Relaxed structures from a DFT study of an adatom of S on free-standing monolayer TiS3

They can include metastable forms and reference structures, such as a clean host or a free molecule. Learned potentials proposed many of the starting structures, and made any amorphous part.

A slab (S145Ti48), relaxed in HSE06:
193
Lattice="20.373 0 0 0 20.0266 0 0 0 22" pbc="T T F"
S 10.185 1.486 7.633
S 13.589 1.486 7.63
S 10.184 3.511 7.633
S 13.591 3.511 7.634
S 16.998 3.495 7.647
S 0 6.486 7.638
S 3.393 6.485 7.642
S 6.791 6.487 7.637
S 10.184 6.488 7.637
S 13.579 6.489 7.634
S 16.973 6.484 7.635
S 0.002 8.511 7.633
S 3.394 8.51 7.636
S 6.79 8.512 7.637
S 10.184 8.513 7.636
S 13.58 8.514 7.634
S 16.974 8.51 7.629
S 0.001 11.497 7.633
S 3.394 11.497 7.636
S 6.791 11.495 7.636
S 10.185 11.494 7.635
S 13.581 11.494 7.634
S 16.974 11.499 7.629
S 0.001 13.522 7.637
S 3.394 13.522 7.64
S 6.792 13.52 7.637
S 10.185 13.518 7.636
S 13.579 13.519 7.634
S 16.973 13.524 7.635
S 10.185 16.496 7.632
S 13.591 16.498 7.633
S 16.998 16.514 7.647
S 10.187 18.521 7.632
S 13.59 18.523 7.63
S 0.006 1.479 7.67
S 3.393 1.476 7.683
S 6.782 1.485 7.652
S 16.995 1.47 7.665
S 0.008 3.504 7.672
S 3.39 3.501 7.677
S 6.778 3.51 7.657
S 0.006 16.504 7.671
S 3.389 16.505 7.674
S 6.778 16.498 7.655
S 0.007 18.529 7.669
S 3.395 18.53 7.68
S 6.784 18.522 7.651
S 16.997 18.539 7.665
Ti 8.495 2.498 9.126
Ti 11.89 2.498 9.116
Ti 15.286 2.496 9.124
Ti 1.695 7.503 9.127
Ti 5.093 7.502 9.122
Ti 8.488 7.501 9.124
Ti 11.883 7.502 9.121
Ti 15.278 7.501 9.12
Ti 18.671 7.503 9.117
Ti 1.696 12.506 9.126
Ti 5.094 12.505 9.121
Ti 8.489 12.506 9.123
Ti 11.884 12.506 9.121
Ti 15.279 12.508 9.12
Ti 18.672 12.506 9.117
Ti 8.495 17.509 9.125
Ti 11.891 17.51 9.115
Ti 15.286 17.513 9.123
Ti 1.688 2.488 9.16
Ti 5.097 2.496 9.153
Ti 18.686 2.491 9.157
Ti 1.689 17.519 9.159
Ti 5.097 17.509 9.15
Ti 18.686 17.518 9.157
S 1.697 5 10.045
S 5.084 5.001 10.041
S 8.486 4.999 10.022
S 11.884 4.999 10.014
S 15.281 4.999 10.017
S 18.679 5.003 10.032
S 1.697 10.004 10.018
S 5.093 10.004 10.018
S 8.488 10.003 10.017
S 11.883 10.004 10.016
S 15.278 10.004 10.013
S 18.672 10.005 10.012
S 1.697 15.009 10.043
S 5.085 15.006 10.039
S 8.487 15.008 10.021
S 11.885 15.008 10.014
S 15.282 15.009 10.017
S 18.679 15.007 10.032
S 5.124 20.016 10.036
S 8.511 20.017 10.011
S 11.894 20.017 10.005
S 15.278 20.018 10.009
S 1.705 20.016 10.064
S 18.743 20.019 10.102
S 3.385 2.516 10.926
S 6.801 2.498 10.892
S 10.193 2.497 10.876
S 13.582 2.497 10.875
S 16.972 2.499 10.889
S 20.364 2.507 10.922
S 3.401 7.511 10.876
S 6.791 7.502 10.881
S 10.187 7.501 10.879
S 13.581 7.501 10.877
S 16.975 7.503 10.877
S 20.361 7.513 10.872
S 3.402 12.498 10.875
S 6.791 12.505 10.88
S 10.187 12.506 10.878
S 13.581 12.507 10.876
S 16.975 12.505 10.876
S 20.361 12.497 10.871
S 3.385 17.492 10.924
S 6.802 17.508 10.89
S 10.193 17.51 10.875
S 13.582 17.511 10.874
S 16.972 17.51 10.888
S 20.366 17.503 10.922
Ti -0.001 5.027 11.801
Ti 3.385 5.036 11.813
Ti 6.791 5.005 11.784
Ti 10.188 4.998 11.773
Ti 13.582 4.998 11.771
Ti 16.975 5.006 11.779
Ti -0.001 10.005 11.775
Ti 3.392 10.005 11.779
Ti 6.79 10.004 11.773
Ti 10.186 10.004 11.773
Ti 13.582 10.004 11.771
Ti 16.976 10.004 11.769
Ti 0 14.982 11.799
Ti 3.385 14.974 11.811
Ti 6.791 15.001 11.782
Ti 10.189 15.009 11.772
Ti 13.582 15.01 11.77
Ti 16.975 15.003 11.778
Ti 3.445 20.013 11.788
Ti 6.83 20.016 11.775
Ti 10.206 20.017 11.765
Ti 13.586 20.017 11.765
Ti 16.976 20.018 11.755
Ti 0.088 20.018 11.962
S 1.915 1.395 13.098
S 1.909 18.624 13.12
S 1.686 6.149 13.198
S 1.687 13.864 13.199
S 5.171 0.997 13.273
S 8.527 1.002 13.261
S 11.897 1.003 13.255
S 15.273 1.003 13.252
S 18.614 0.997 13.308
S 5.092 4 13.274
S 8.489 3.989 13.265
S 11.884 3.985 13.259
S 15.277 3.99 13.263
S 18.667 3.996 13.263
S 5.102 6.025 13.29
S 8.496 6.013 13.264
S 11.885 6.01 13.258
S 15.271 6.015 13.26
S 18.663 6.021 13.286
S 1.694 8.992 13.268
S 5.093 8.992 13.26
S 8.488 8.991 13.26
S 11.884 8.991 13.259
S 15.279 8.992 13.257
S 18.672 8.991 13.255
S 1.695 11.02 13.267
S 5.093 11.016 13.261
S 8.489 11.016 13.26
S 11.884 11.016 13.259
S 15.278 11.017 13.256
S 18.671 11.016 13.258
S 5.101 13.983 13.288
S 8.497 13.994 13.263
S 11.886 13.997 13.258
S 15.273 13.994 13.261
S 18.664 13.984 13.281
S 5.093 16.008 13.273
S 8.488 16.018 13.263
S 11.884 16.022 13.258
S 15.276 16.019 13.262
S 18.667 16.009 13.267
S 5.171 19.005 13.271
S 8.53 19.004 13.261
S 11.898 19.005 13.254
S 15.274 19.007 13.252
S 18.615 19.006 13.301
S 1.687 4.125 13.393
S 1.689 15.89 13.385
S 1.087 0.007 14.371

A slab (S145Ti48), relaxed in HSE06:
193
Lattice="20.373 0 0 0 20.0266 0 0 0 22" pbc="T T F"
S 0 1.486 7.483
S 3.393 1.48 7.487
S 6.79 1.479 7.488
S 10.188 1.478 7.489
S 13.585 1.48 7.489
S 16.976 1.485 7.485
S 0.001 3.511 7.475
S 3.394 3.505 7.486
S 6.79 3.503 7.487
S 10.188 3.503 7.487
S 13.583 3.505 7.488
S 16.974 3.51 7.476
S 0 6.489 7.467
S 3.401 6.487 7.469
S 6.793 6.486 7.475
S 10.185 6.486 7.476
S 13.577 6.487 7.469
S 16.977 6.489 7.468
S 0.001 8.514 7.462
S 3.402 8.512 7.467
S 6.793 8.511 7.474
S 10.184 8.51 7.474
S 13.576 8.512 7.468
S 16.976 8.514 7.462
S 0.001 11.494 7.461
S 3.402 11.496 7.466
S 6.793 11.498 7.473
S 10.184 11.498 7.474
S 13.575 11.496 7.467
S 16.976 11.494 7.461
S 0.001 13.519 7.467
S 3.401 13.522 7.468
S 6.793 13.523 7.475
S 10.185 13.523 7.475
S 13.577 13.522 7.469
S 16.977 13.519 7.467
S 0.001 16.498 7.473
S 3.394 16.504 7.485
S 6.79 16.506 7.486
S 10.187 16.506 7.487
S 13.582 16.504 7.487
S 16.974 16.498 7.474
S 0.001 18.523 7.481
S 3.394 18.529 7.486
S 6.791 18.53 7.488
S 10.188 18.531 7.489
S 13.585 18.529 7.488
S 16.977 18.523 7.483
Ti 1.7 7.504 8.95
Ti 1.701 12.504 8.949
Ti 15.277 12.504 8.949
Ti 1.695 2.503 8.97
Ti 5.091 2.493 8.973
Ti 8.488 2.492 8.974
Ti 11.886 2.492 8.975
Ti 15.282 2.502 8.973
Ti 18.675 2.504 8.959
Ti 5.094 7.5 8.959
Ti 8.489 7.499 8.963
Ti 11.883 7.5 8.96
Ti 15.277 7.504 8.95
Ti 18.675 7.505 8.953
Ti 5.095 12.508 8.959
Ti 8.489 12.509 8.962
Ti 11.883 12.509 8.96
Ti 18.675 12.503 8.952
Ti 1.695 17.505 8.969
Ti 5.091 17.516 8.972
Ti 8.489 17.517 8.973
Ti 11.886 17.516 8.974
Ti 15.282 17.506 8.972
Ti 18.675 17.504 8.958
S 1.7 10.004 9.845
S 15.277 10.004 9.846
S 18.675 10.004 9.845
S 1.695 5.004 9.86
S 5.093 4.996 9.86
S 8.489 4.995 9.862
S 11.884 4.996 9.861
S 15.283 5.004 9.862
S 18.675 5.001 9.858
S 5.096 10.004 9.851
S 8.489 10.004 9.854
S 11.882 10.004 9.851
S 1.695 15.004 9.859
S 5.094 15.013 9.86
S 8.489 15.014 9.861
S 11.884 15.013 9.861
S 15.282 15.004 9.86
S 18.675 15.007 9.857
S 1.677 20.017 9.875
S 5.083 20.018 9.87
S 8.487 20.018 9.871
S 11.891 20.018 9.872
S 15.294 20.017 9.878
S 18.672 20.017 9.859
S 3.39 2.494 10.727
S 6.789 2.492 10.729
S 10.188 2.492 10.73
S 13.587 2.494 10.73
S 16.983 2.515 10.722
S 20.371 2.514 10.72
S 0.007 7.51 10.701
S 3.395 7.503 10.712
S 6.791 7.501 10.717
S 10.187 7.501 10.717
S 13.582 7.503 10.713
S 16.97 7.51 10.701
S 0.007 12.498 10.7
S 3.395 12.506 10.711
S 6.791 12.508 10.717
S 10.187 12.508 10.717
S 13.583 12.506 10.712
S 16.97 12.498 10.7
S -0.002 17.493 10.718
S 3.39 17.514 10.726
S 6.789 17.516 10.728
S 10.188 17.516 10.729
S 13.588 17.514 10.729
S 16.983 17.493 10.721
Ti 3.392 5.005 11.614
Ti 6.79 5 11.617
Ti 10.187 5 11.617
Ti 13.586 5.006 11.615
Ti 16.987 5.024 11.627
Ti 20.364 5.023 11.626
Ti 3.395 10.004 11.604
Ti 6.791 10.004 11.609
Ti 10.187 10.005 11.61
Ti 13.583 10.004 11.605
Ti 16.98 10.004 11.605
Ti 20.37 10.004 11.605
Ti 3.392 15.003 11.613
Ti 6.79 15.009 11.616
Ti 10.188 15.009 11.617
Ti 13.586 15.003 11.615
Ti 16.987 14.984 11.626
Ti 20.364 14.985 11.624
Ti 3.384 20.017 11.624
Ti 6.787 20.017 11.625
Ti 10.189 20.017 11.626
Ti 13.592 20.017 11.628
Ti 16.987 20.017 11.632
Ti 20.361 20.017 11.631
S 18.669 1.349 12.96
S 18.676 6.13 13.021
S 18.676 13.877 13.02
S 18.669 18.655 12.955
S 1.672 1.002 13.11
S 5.081 1.003 13.11
S 8.486 1.003 13.111
S 11.892 1.003 13.112
S 15.301 1.002 13.113
S 1.697 3.995 13.095
S 5.091 3.991 13.102
S 8.489 3.989 13.104
S 11.887 3.991 13.103
S 15.28 3.996 13.097
S 1.698 6.02 13.112
S 5.093 6.015 13.101
S 8.488 6.013 13.102
S 11.884 6.015 13.102
S 15.28 6.021 13.113
S 1.697 8.992 13.089
S 5.092 8.992 13.093
S 8.489 8.992 13.096
S 11.886 8.992 13.094
S 15.28 8.992 13.089
S 18.675 8.989 13.094
S 1.697 11.017 13.089
S 5.092 11.017 13.093
S 8.489 11.017 13.096
S 11.886 11.017 13.094
S 15.28 11.017 13.089
S 18.675 11.02 13.094
S 1.697 13.989 13.111
S 5.092 13.993 13.1
S 8.488 13.995 13.102
S 11.884 13.993 13.101
S 15.28 13.988 13.112
S 1.697 16.013 13.094
S 5.091 16.018 13.101
S 8.489 16.02 13.104
S 11.887 16.018 13.102
S 15.281 16.012 13.096
S 1.671 19.006 13.111
S 5.08 19.005 13.111
S 8.486 19.005 13.111
S 11.892 19.005 13.112
S 15.302 19.006 13.114
S 18.675 4.095 13.199
S 18.675 15.913 13.198
S 18.699 20.012 14.539

A slab (S145Ti48, charge +2), relaxed in HSE06:
193
Lattice="20.373 0 0 0 20.0266 0 0 0 22" pbc="T T F"
S 3.386 1.5 6.841
S 6.787 1.497 6.833
S 10.19 1.495 6.834
S 13.592 1.496 6.843
S 6.788 3.518 6.836
S 10.191 3.517 6.836
S 6.782 6.481 6.837
S 10.186 6.48 6.836
S 3.382 8.502 6.846
S 6.783 8.503 6.835
S 10.187 8.502 6.834
S 13.589 8.498 6.841
S 3.393 11.46 6.817
S 6.789 11.477 6.802
S 10.177 11.476 6.8
S 13.573 11.454 6.815
S 16.981 11.491 6.828
S 20.362 11.493 6.831
S -0.002 13.515 6.821
S 3.398 13.481 6.79
S 6.787 13.501 6.801
S 10.178 13.5 6.798
S 13.57 13.476 6.781
S 16.972 13.514 6.82
S 0.009 16.517 6.808
S 3.408 16.549 6.778
S 6.796 16.525 6.796
S 10.185 16.523 6.797
S 13.575 16.546 6.781
S 16.974 16.514 6.811
S 6.799 18.549 6.799
S 10.184 18.547 6.8
S 16.982 18.537 6.824
S 20.37 18.54 6.82
S 3.405 18.571 6.809
S 13.578 18.567 6.814
S 16.982 1.489 6.856
S 20.368 1.49 6.856
S 3.385 3.521 6.851
S 13.593 3.518 6.852
S 16.984 3.511 6.861
S 20.367 3.512 6.861
S 3.38 6.481 6.853
S 13.589 6.477 6.853
S 16.98 6.488 6.86
S 20.364 6.489 6.861
S 16.979 8.51 6.858
S 20.366 8.511 6.86
Ti 1.693 2.501 8.337
Ti 5.092 2.506 8.32
Ti 8.489 2.505 8.315
Ti 11.886 2.503 8.321
Ti 15.285 2.499 8.339
Ti 18.675 2.495 8.346
Ti 1.689 7.498 8.341
Ti 5.088 7.494 8.323
Ti 8.485 7.493 8.316
Ti 11.882 7.492 8.321
Ti 15.281 7.497 8.338
Ti 18.672 7.503 8.346
Ti 1.709 12.487 8.29
Ti 5.103 12.484 8.288
Ti 8.484 12.491 8.285
Ti 11.864 12.483 8.284
Ti 15.255 12.482 8.285
Ti 18.671 12.519 8.309
Ti 1.721 17.546 8.278
Ti 5.111 17.545 8.282
Ti 8.491 17.533 8.285
Ti 11.87 17.54 8.283
Ti 15.262 17.54 8.284
Ti 18.678 17.511 8.295
S 1.833 15.013 9.071
S 15.139 15.008 9.069
S 1.689 5 9.244
S 5.088 5 9.231
S 8.487 4.999 9.224
S 11.886 4.998 9.23
S 15.285 4.999 9.243
S 18.673 4.999 9.248
S 1.688 10.02 9.227
S 5.09 10.004 9.211
S 8.484 10.002 9.204
S 11.878 10.001 9.208
S 15.28 10.016 9.224
S 18.671 10.034 9.237
S 5.113 15.013 9.159
S 8.486 15.01 9.167
S 11.862 15.01 9.16
S 18.679 15.035 9.221
S 1.695 20.008 9.221
S 5.097 20.023 9.208
S 8.49 20.021 9.204
S 11.884 20.021 9.209
S 15.287 20.002 9.225
S 18.677 19.99 9.235
S 10.177 12.507 10.049
S 13.562 12.508 10.048
S 3.414 17.515 10.043
S 6.797 17.515 10.047
S 10.183 17.513 10.048
S 13.566 17.51 10.046
S 3.397 2.492 10.086
S 6.792 2.496 10.077
S 10.186 2.495 10.077
S 13.582 2.489 10.087
S 16.981 2.479 10.107
S 20.37 2.481 10.106
S 3.393 7.508 10.09
S 6.789 7.503 10.078
S 10.182 7.502 10.077
S 13.577 7.507 10.087
S 16.978 7.517 10.107
S 20.365 7.518 10.108
S 3.404 12.509 10.054
S 6.791 12.508 10.05
S 16.97 12.543 10.074
S 20.369 12.549 10.08
S 0.01 17.481 10.064
S 16.979 17.476 10.071
Ti 0.265 15.015 10.724
Ti 16.708 14.999 10.718
Ti 3.497 15.004 10.92
Ti 6.818 15.008 10.933
Ti 10.163 15.008 10.933
Ti 13.485 15.004 10.928
Ti 3.395 4.999 10.994
Ti 6.79 4.999 10.984
Ti 10.184 4.998 10.984
Ti 13.579 4.998 10.994
Ti 16.976 4.996 11.006
Ti 20.37 4.997 11.007
Ti 0.002 10.025 10.995
Ti 3.401 10.004 10.976
Ti 6.792 9.999 10.967
Ti 10.177 9.998 10.965
Ti 13.567 10.003 10.972
Ti 16.965 10.022 10.993
Ti 0.005 20.003 10.993
Ti 3.405 20.02 10.971
Ti 6.797 20.024 10.965
Ti 10.184 20.023 10.965
Ti 13.576 20.016 10.973
Ti 16.978 20 10.996
S 15.26 16.024 12.348
S 8.485 11.017 12.448
S 11.872 11.018 12.449
S 18.667 11.112 12.42
S 1.656 14.008 12.386
S 5.103 13.997 12.429
S 8.486 13.998 12.426
S 11.864 13.995 12.429
S 15.294 14 12.382
S 18.659 15.153 12.357
S 1.727 16.028 12.352
S 5.122 16.024 12.418
S 8.49 16.024 12.419
S 11.859 16.022 12.422
S 18.678 18.914 12.425
S 5.099 19.004 12.448
S 8.489 19.006 12.448
S 11.879 19.002 12.45
S 18.679 0.914 12.523
S 1.708 0.997 12.456
S 5.1 1 12.455
S 8.491 1.002 12.451
S 11.882 0.998 12.455
S 15.274 0.994 12.457
S 1.7 3.988 12.485
S 5.095 3.987 12.472
S 8.487 3.987 12.467
S 11.879 3.986 12.471
S 15.273 3.986 12.484
S 18.673 3.985 12.488
S 1.7 6.011 12.483
S 5.095 6.009 12.473
S 8.487 6.009 12.468
S 11.879 6.009 12.472
S 15.275 6.009 12.482
S 18.673 6.01 12.487
S 1.698 9.005 12.463
S 5.093 8.996 12.458
S 8.485 8.993 12.453
S 11.875 8.995 12.455
S 15.268 9.002 12.459
S 18.671 9.086 12.526
S 1.708 11.028 12.474
S 5.098 11.019 12.452
S 15.261 11.025 12.471
S 1.707 19.001 12.474
S 15.273 18.998 12.477
S 18.509 14.288 14.191
S 20.082 14.443 15.222

A slab (S145Ti48, charge -1, net moment 1 μB), relaxed in r2SCAN+rVV10:
193
Lattice="20.407 0 0 0 20.027 0 0 0 22" pbc="T T F"
S 0.001 6.484 7.449
S 0.002 8.519 7.445
S 3.408 8.517 7.45
S 17.005 8.519 7.445
S 0.002 11.49 7.443
S 17.005 11.489 7.444
S 0.002 1.48 7.461
S 3.401 1.473 7.468
S 6.802 1.472 7.472
S 10.205 1.472 7.473
S 13.606 1.474 7.47
S 17.004 1.48 7.464
S 0.003 3.516 7.453
S 3.402 3.509 7.466
S 6.803 3.507 7.47
S 10.205 3.507 7.471
S 13.605 3.509 7.47
S 17.002 3.515 7.455
S 3.407 6.481 7.452
S 6.805 6.48 7.459
S 10.202 6.48 7.46
S 13.6 6.48 7.453
S 17.006 6.483 7.451
S 6.805 8.515 7.458
S 10.202 8.515 7.458
S 13.599 8.516 7.452
S 3.408 11.491 7.45
S 6.805 11.493 7.458
S 10.202 11.493 7.458
S 13.599 11.491 7.451
S 0 13.525 7.451
S 3.407 13.527 7.452
S 6.805 13.528 7.459
S 10.202 13.528 7.46
S 13.6 13.527 7.453
S 17.006 13.524 7.45
S 0.003 16.493 7.451
S 3.402 16.499 7.467
S 6.803 16.501 7.47
S 10.205 16.501 7.471
S 13.605 16.499 7.47
S 17.002 16.493 7.454
S 0.002 18.529 7.462
S 3.401 18.534 7.467
S 6.803 18.536 7.472
S 10.205 18.536 7.473
S 13.606 18.534 7.47
S 17.004 18.528 7.463
Ti 1.703 7.504 8.949
Ti 1.703 12.505 8.949
Ti 15.304 12.505 8.95
Ti 1.699 2.502 8.966
Ti 5.1 2.492 8.973
Ti 8.503 2.491 8.975
Ti 11.906 2.491 8.975
Ti 15.307 2.501 8.97
Ti 18.707 2.504 8.952
Ti 5.103 7.499 8.96
Ti 8.503 7.498 8.963
Ti 11.904 7.499 8.961
Ti 15.304 7.503 8.95
Ti 18.707 7.505 8.952
Ti 5.103 12.509 8.96
Ti 8.503 12.509 8.963
Ti 11.904 12.509 8.96
Ti 18.707 12.503 8.952
Ti 1.699 17.506 8.966
Ti 5.1 17.517 8.972
Ti 8.503 17.517 8.974
Ti 11.906 17.517 8.974
Ti 15.307 17.507 8.97
Ti 18.708 17.504 8.952
S 1.703 10.004 9.844
S 5.104 10.004 9.849
S 15.304 10.004 9.845
S 18.707 10.004 9.843
S 18.704 20.017 9.849
S 1.698 5.005 9.857
S 5.102 4.996 9.858
S 8.504 4.995 9.861
S 11.905 4.996 9.86
S 15.31 5.004 9.86
S 18.707 5.002 9.855
S 8.503 10.004 9.853
S 11.902 10.004 9.85
S 1.698 15.004 9.857
S 5.102 15.012 9.858
S 8.504 15.013 9.86
S 11.905 15.012 9.859
S 15.31 15.004 9.859
S 18.707 15.006 9.855
S 1.682 20.017 9.871
S 5.091 20.018 9.87
S 8.501 20.017 9.872
S 11.911 20.017 9.872
S 15.316 20.017 9.872
S -0.001 2.515 10.723
S 3.395 2.494 10.736
S 6.8 2.492 10.739
S 10.206 2.492 10.74
S 13.612 2.494 10.739
S 17.013 2.516 10.727
S 0.007 7.51 10.71
S 3.4 7.502 10.722
S 6.802 7.5 10.727
S 10.204 7.5 10.728
S 13.606 7.502 10.723
S 17 7.51 10.711
S 0.007 12.497 10.71
S 3.4 12.506 10.722
S 6.802 12.508 10.727
S 10.204 12.508 10.727
S 13.606 12.506 10.723
S 17 12.498 10.711
S -0.001 17.492 10.723
S 3.395 17.514 10.736
S 6.8 17.516 10.739
S 10.206 17.516 10.74
S 13.612 17.513 10.738
S 17.013 17.492 10.727
Ti 3.397 5.004 11.621
Ti 6.801 4.999 11.625
Ti 10.205 4.998 11.626
Ti 13.61 5.004 11.623
Ti 17.017 5.023 11.636
Ti 20.398 5.022 11.634
Ti 3.4 10.004 11.612
Ti 6.802 10.004 11.618
Ti 10.204 10.004 11.618
Ti 13.607 10.004 11.613
Ti 17.01 10.004 11.615
Ti 20.403 10.004 11.614
Ti 3.397 15.004 11.621
Ti 6.801 15.009 11.625
Ti 10.205 15.009 11.626
Ti 13.61 15.004 11.623
Ti 17.017 14.985 11.636
Ti 20.398 14.986 11.634
Ti 3.387 20.017 11.635
Ti 6.797 20.017 11.636
Ti 10.208 20.017 11.636
Ti 13.618 20.017 11.638
Ti 17.015 20.017 11.63
Ti 20.395 20.017 11.631
S 18.691 1.361 12.969
S 18.709 6.138 13.046
S 18.709 13.871 13.046
S 18.693 18.647 12.972
S 1.668 1.007 13.136
S 5.087 1.008 13.137
S 8.501 1.008 13.138
S 11.914 1.008 13.139
S 15.331 1.007 13.137
S 1.7 3.987 13.117
S 5.099 3.984 13.126
S 8.503 3.982 13.129
S 11.908 3.984 13.127
S 15.308 3.988 13.121
S 1.7 6.022 13.138
S 5.101 6.019 13.126
S 8.503 6.018 13.128
S 11.906 6.019 13.127
S 15.307 6.023 13.138
S 1.7 8.986 13.113
S 5.1 8.987 13.118
S 8.503 8.986 13.121
S 11.907 8.986 13.118
S 15.307 8.987 13.115
S 18.707 8.981 13.119
S 1.7 11.021 13.114
S 5.1 11.022 13.118
S 8.503 11.022 13.121
S 11.906 11.021 13.119
S 15.306 11.022 13.113
S 18.707 11.027 13.119
S 1.7 13.986 13.136
S 5.101 13.989 13.126
S 8.503 13.991 13.127
S 11.906 13.988 13.126
S 15.308 13.986 13.139
S 1.7 16.021 13.118
S 5.099 16.024 13.125
S 8.503 16.026 13.128
S 11.908 16.024 13.127
S 15.308 16.021 13.118
S 1.668 19.001 13.136
S 5.087 19 13.138
S 8.501 19 13.138
S 11.914 18.999 13.139
S 15.332 19.001 13.14
S 18.708 4.084 13.224
S 18.708 15.924 13.223
S 18.743 20.019 14.557

A slab (S145Ti48, charge -1, net moment 1 μB), relaxed in r2SCAN+rVV10:
193
Lattice="20.407 0 0 0 20.027 0 0 0 22" pbc="T T F"
S 6.804 11.482 7.049
S 10.203 11.478 7.041
S 13.604 11.46 7.043
S 17.025 11.486 7.048
S 6.802 13.517 7.05
S 10.198 13.514 7.044
S 13.592 13.495 7.019
S 17.007 13.521 7.049
S 3.395 1.474 7.077
S 6.798 1.476 7.069
S 10.202 1.475 7.068
S 13.607 1.474 7.072
S 17.007 1.476 7.076
S 20.404 1.474 7.08
S 3.394 3.509 7.075
S 6.797 3.511 7.07
S 10.202 3.51 7.067
S 13.607 3.509 7.07
S 17.007 3.511 7.078
S 20.403 3.51 7.08
S 0.001 6.482 7.073
S 3.398 6.479 7.07
S 6.8 6.476 7.064
S 10.205 6.474 7.061
S 13.61 6.47 7.069
S 17.012 6.481 7.07
S -0.002 8.518 7.068
S 3.398 8.514 7.066
S 6.8 8.511 7.063
S 10.204 8.509 7.061
S 13.606 8.505 7.059
S 17.007 8.516 7.068
S 0.006 11.49 7.065
S 3.405 11.484 7.058
S 0.001 13.526 7.056
S 3.403 13.52 7.053
S 0.015 16.499 7.081
S 3.402 16.499 7.074
S 6.81 16.502 7.051
S 10.215 16.501 7.052
S 13.619 16.507 7.06
S 17.016 16.501 7.07
S 0.007 18.535 7.083
S 3.396 18.534 7.072
S 6.802 18.538 7.058
S 10.205 18.537 7.053
S 13.613 18.541 7.063
S 17.014 18.536 7.082
Ti 11.898 12.49 8.544
Ti 15.297 12.483 8.531
Ti 1.697 2.492 8.583
Ti 5.098 2.493 8.576
Ti 8.5 2.493 8.57
Ti 11.903 2.493 8.571
Ti 15.306 2.492 8.577
Ti 18.706 2.492 8.585
Ti 1.699 7.502 8.574
Ti 5.1 7.497 8.569
Ti 8.502 7.494 8.564
Ti 11.905 7.492 8.564
Ti 15.308 7.497 8.57
Ti 18.708 7.503 8.575
Ti 1.705 12.507 8.563
Ti 5.105 12.503 8.556
Ti 8.503 12.498 8.551
Ti 18.717 12.519 8.564
Ti 1.709 17.513 8.589
Ti 5.109 17.517 8.563
Ti 8.506 17.516 8.556
Ti 11.904 17.519 8.558
Ti 15.31 17.517 8.57
Ti 18.721 17.509 8.573
S 11.905 9.997 9.45
S 5.13 15.009 9.44
S 8.518 15.008 9.438
S 11.903 15.006 9.432
S 15.237 14.986 9.379
S 1.698 4.998 9.47
S 5.099 4.996 9.466
S 8.502 4.994 9.462
S 11.904 4.994 9.463
S 15.307 4.997 9.468
S 18.706 4.999 9.471
S 1.701 10.006 9.46
S 5.105 10 9.455
S 8.505 9.998 9.451
S 15.31 10.002 9.453
S 18.709 10.018 9.462
S 1.732 14.991 9.457
S 18.723 15.045 9.458
S 1.694 20.013 9.48
S 5.097 20.017 9.467
S 8.5 20.016 9.459
S 11.903 20.017 9.46
S 15.308 20.011 9.472
S 18.703 20.011 9.481
S 3.399 2.492 10.345
S 6.801 2.491 10.338
S 10.202 2.491 10.336
S 13.603 2.491 10.339
S 17.003 2.494 10.347
S 20.404 2.495 10.35
S -0.001 7.509 10.341
S 3.401 7.502 10.337
S 6.804 7.497 10.332
S 10.204 7.496 10.33
S 13.605 7.5 10.332
S 17.007 7.508 10.339
S 0.007 12.522 10.336
S 3.409 12.502 10.327
S 6.81 12.501 10.32
S 10.207 12.502 10.315
S 13.602 12.499 10.308
S 17 12.515 10.311
S 3.415 17.513 10.336
S 6.811 17.512 10.326
S 10.208 17.512 10.324
S 13.606 17.509 10.329
S -0.001 17.512 10.365
S 17.022 17.49 10.363
Ti 16.873 15.011 11.066
Ti 17.003 -0.001 11.249
Ti -0.001 5.004 11.238
Ti 3.4 4.999 11.234
Ti 6.801 4.995 11.23
Ti 10.202 4.995 11.228
Ti 13.604 4.998 11.231
Ti 17.007 5.003 11.237
Ti 0.001 10.028 11.231
Ti 3.404 10.008 11.224
Ti 6.805 10.001 11.219
Ti 10.205 10 11.217
Ti 13.607 10.004 11.217
Ti 17.012 10.017 11.23
Ti 0.066 15.039 11.248
Ti 3.432 14.989 11.209
Ti 6.815 15.003 11.209
Ti 10.2 15.013 11.206
Ti 13.568 15.02 11.204
Ti 3.394 20.011 11.241
Ti 6.798 20.013 11.228
Ti 10.199 20.016 11.224
Ti 13.6 20.019 11.231
Ti 20.399 20.013 11.256
S 18.596 14.134 12.623
S 1.71 1.014 12.734
S 5.109 1.002 12.736
S 8.507 1.003 12.729
S 11.904 1.004 12.733
S 15.303 1.008 12.745
S 18.712 1.017 12.743
S 1.697 3.992 12.746
S 5.1 3.979 12.734
S 8.501 3.978 12.732
S 11.901 3.979 12.732
S 15.301 3.983 12.735
S 18.702 3.993 12.746
S 1.704 6.028 12.73
S 5.105 6.015 12.735
S 8.505 6.014 12.731
S 11.904 6.014 12.732
S 15.304 6.018 12.737
S 18.708 6.029 12.734
S 1.693 9.012 12.74
S 5.1 8.987 12.724
S 8.502 8.986 12.723
S 11.902 8.987 12.72
S 15.3 8.991 12.72
S 18.701 9.019 12.732
S 1.721 11.047 12.714
S 5.117 11.022 12.723
S 8.514 11.021 12.719
S 11.913 11.022 12.718
S 15.312 11.026 12.73
S 18.716 11.06 12.73
S 5.096 13.985 12.727
S 8.491 13.989 12.713
S 11.866 13.99 12.703
S 15.235 13.99 12.667
S 1.863 16.05 12.676
S 5.177 16.017 12.714
S 8.549 16.024 12.717
S 11.95 16.024 12.732
S 15.419 16.015 12.697
S 5.092 18.993 12.737
S 8.492 18.995 12.728
S 11.887 18.996 12.725
S 15.277 19 12.739
S 1.662 14.034 12.792
S 1.679 19.006 12.769
S 18.668 19.007 12.752
S 19.139 16.093 13.175
S 19.85 16.243 14.981
